Relaxed surfaces of V (Im-3m)

Miller indices refer to the conventional cell with roughly a = 3.0 Å. A slab's termination, or an adsorbate's site, needn't be the most stable one. Unless it was free, the lattice is the bulk crystal's, which may come from another functional.

A (110) slab with CO added as an adsorbate (COV24), relaxed in RPBE with the first 12 atoms held:
26
Lattice="3.4877 4.9324 0 -6.1035 2.4662 0 0 0 20.9674" pbc="T T F"
V 0 0 6.166
V -3.488 2.466 6.166
V -0.872 2.466 6.166
V 1.744 2.466 6.166
V -1.744 4.932 6.166
V 0.872 4.932 6.166
V -1.744 1.233 8.161
V 0.872 1.233 8.161
V -2.616 3.699 8.161
V 0 3.699 8.161
V 2.616 3.699 8.161
V -0.872 6.166 8.161
V -0.007 0.007 10.263
V -3.488 2.462 10.309
V -0.889 2.467 10.315
V -4.359 4.931 10.304
V -1.729 4.933 10.338
V 0.879 4.937 10.3
V -1.765 1.247 12.285
V -0.808 6.16 12.278
V 0.855 1.218 12.367
V -2.629 3.685 12.38
V -0.051 3.726 12.431
V -3.467 6.185 12.354
C 1.18 2.877 13.593
O -3.852 4.573 13.813

A (110) slab with CO added as an adsorbate (COV24), relaxed in RPBE with the first 12 atoms held:
26
Lattice="3.4877 4.9324 0 -6.1035 2.4662 0 0 0 20.9674" pbc="T T F"
V 0 0 6.166
V -3.488 2.466 6.166
V -0.872 2.466 6.166
V 1.744 2.466 6.166
V -1.744 4.932 6.166
V 0.872 4.932 6.166
V -1.744 1.233 8.161
V 0.872 1.233 8.161
V -2.616 3.699 8.161
V 0 3.699 8.161
V 2.616 3.699 8.161
V -0.872 6.166 8.161
V -4.352 4.935 10.237
V -6.102 2.466 10.255
V -3.484 2.463 10.332
V -0.864 2.483 10.329
V -1.738 4.944 10.296
V 0.858 4.938 10.34
V -2.573 3.718 12.336
V -0.056 3.76 12.315
V -3.468 6.075 12.286
V -1.763 1.273 12.431
V -5.161 3.738 12.362
V -0.959 6.251 12.379
C -0.2 0.274 13.512
O 2.134 4.789 13.994
